Relaxed point defects in ThFeAl4 (Cmcm)

Each is one defect in a periodic cell, named by the atoms that it adds and removes. Nearby atoms may have rearranged, and its site needn't be the most stable one. Unless it was free, the lattice is the bulk crystal's, which may come from another functional.

One Th vacancy (Al32Fe8Th7, net moment 0.4 μB), relaxed in r2SCAN:
47
Lattice="-6.054 -7.9167 0 -8.072 0 6.8682 -16.1439 0 0" pbc="T T T"
Al -10.115 -0.001 0.028
Al -20.289 -7.862 0.084
Al -7.958 -7.857 0.058
Al -6.033 -0.007 0.073
Al -6.039 -3.092 0.433
Al -18.122 -2.959 0.388
Al -14.141 -2.96 0.398
Al -10.123 -2.982 0.398
Th -18.181 -6.026 1.717
Th -14.131 -6.039 1.717
Th -10.058 -6.032 1.717
Fe -16.137 -3.663 1.717
Fe -20.077 -3.621 1.717
Fe -12.143 -3.649 1.717
Fe -8.144 -3.629 1.717
Al -12.153 -1.263 1.717
Al -8.07 -1.283 1.717
Al -3.992 -1.267 1.717
Al -16.141 -1.246 1.717
Al -6.039 -3.092 3.001
Al -18.122 -2.959 3.046
Al -14.141 -2.96 3.036
Al -10.123 -2.982 3.037
Al -20.289 -7.862 3.35
Al -24.101 -7.857 3.376
Al -10.115 -0.001 3.406
Al -6.033 -0.007 3.362
Al -24.09 -4.987 3.766
Al -20.294 -4.99 3.764
Al -12.099 -4.914 3.844
Al -16.151 -4.907 3.853
Al -26.232 -6.61 5.146
Al -14.117 -6.619 5.11
Fe -18.166 -4.23 5.15
Fe -14.117 -4.227 5.117
Th -20.191 -1.856 5.126
Th -8.058 -1.861 5.094
Al -22.189 -6.619 5.193
Al -18.16 -6.61 5.156
Fe -22.189 -4.227 5.185
Fe -10.094 -4.23 5.153
Th -16.13 -1.861 5.208
Th -12.119 -1.856 5.176
Al -24.223 -4.907 6.45
Al -16.018 -4.987 6.536
Al -12.222 -4.99 6.538
Al -20.171 -4.914 6.458

One Fe vacancy (Al32Fe7Th8, net moment 1.3 μB), relaxed in r2SCAN:
47
Lattice="-6.054 -7.9167 0 -8.072 0 6.8682 -16.1439 0 0" pbc="T T T"
Al -10.125 -0.022 0.027
Al -12.11 -7.911 0.097
Al -14.117 -0.037 0.085
Al -18.162 -3.016 0.375
Al -14.16 -2.969 0.416
Al -10.076 -2.969 0.413
Al -6.058 -3.02 0.387
Th -22.193 -6.065 1.717
Th -18.173 -6.058 1.717
Th -14.211 -6.061 1.717
Th -10.02 -6.06 1.717
Fe -20.168 -3.674 1.717
Fe -16.16 -3.655 1.717
Fe -8.084 -3.641 1.717
Al -12.118 -1.471 1.717
Al -16.185 -1.292 1.717
Al -8.063 -1.282 1.717
Al -4.029 -1.3 1.717
Al -14.16 -2.969 3.018
Al -10.076 -2.969 3.021
Al -6.058 -3.02 3.047
Al -18.162 -3.016 3.059
Al -12.11 -7.911 3.337
Al -14.117 -0.037 3.349
Al -10.125 -0.022 3.408
Al -24.204 -7.901 3.454
Al -12.114 -4.893 3.744
Al -24.185 -4.855 3.843
Al -16.185 -4.849 3.848
Al -20.184 -4.909 3.853
Al -18.167 -6.608 5.14
Al -14.131 -6.602 5.144
Fe -14.07 -4.242 5.085
Fe -10.156 -4.245 5.083
Th -20.196 -1.83 5.14
Th -8.066 -1.812 5.138
Al -26.239 -6.608 5.163
Al -22.203 -6.602 5.158
Fe -22.142 -4.242 5.217
Fe -18.228 -4.245 5.219
Th -16.138 -1.812 5.164
Th -12.124 -1.83 5.162
Al -12.112 -4.909 6.449
Al -16.113 -4.855 6.459
Al -24.257 -4.849 6.455
Al -20.186 -4.893 6.558
Al -16.132 -7.901 6.849

One Al vacancy (Al31Fe8Th8), relaxed in r2SCAN:
47
Lattice="-6.054 -7.9167 0 -8.072 0 6.8682 -16.1439 0 0" pbc="T T T"
Al -8.135 -7.915 0.003
Al -14.126 0 0
Al -6.062 -3.103 0.425
Al -18.159 -3.009 0.4
Al -14.125 -2.991 0.389
Al -10.088 -2.983 0.393
Th -22.203 -6.086 1.715
Th -18.149 -6.069 1.703
Th -14.122 -6.055 1.709
Th -10.097 -6.054 1.722
Fe -16.125 -3.665 1.716
Fe -12.111 -3.675 1.716
Fe -8.092 -3.663 1.726
Fe -20.18 -3.649 1.718
Al -16.154 -1.297 1.717
Al -12.098 -1.292 1.719
Al -8.061 -1.293 1.749
Al -4.052 -1.285 1.747
Al -18.155 -3.002 3.036
Al -14.118 -2.995 3.035
Al -10.102 -3 3.044
Al -6.058 -3.008 3.053
Al -18.162 0 3.434
Al -14.116 -0.005 3.404
Al -10.09 0 3.434
Al -12.117 -7.912 3.464
Al -24.223 -4.915 3.832
Al -20.175 -4.908 3.815
Al -16.132 -4.917 3.824
Al -12.116 -4.922 3.833
Al -22.182 -6.632 5.121
Al -18.172 -6.624 5.12
Al -14.135 -6.625 5.149
Fe -22.198 -4.268 5.15
Fe -18.142 -4.254 5.142
Th -16.137 -1.864 5.146
Al -26.224 -6.62 5.151
Fe -10.109 -4.252 5.151
Fe -14.123 -4.243 5.152
Th -12.112 -1.862 5.159
Th -20.174 -1.831 5.153
Th -8.085 -1.849 5.166
Al -20.172 -4.814 6.442
Al -24.219 -4.909 6.468
Al -16.146 -4.934 6.475
Al -12.108 -4.927 6.48
Al -18.098 -0.003 6.865
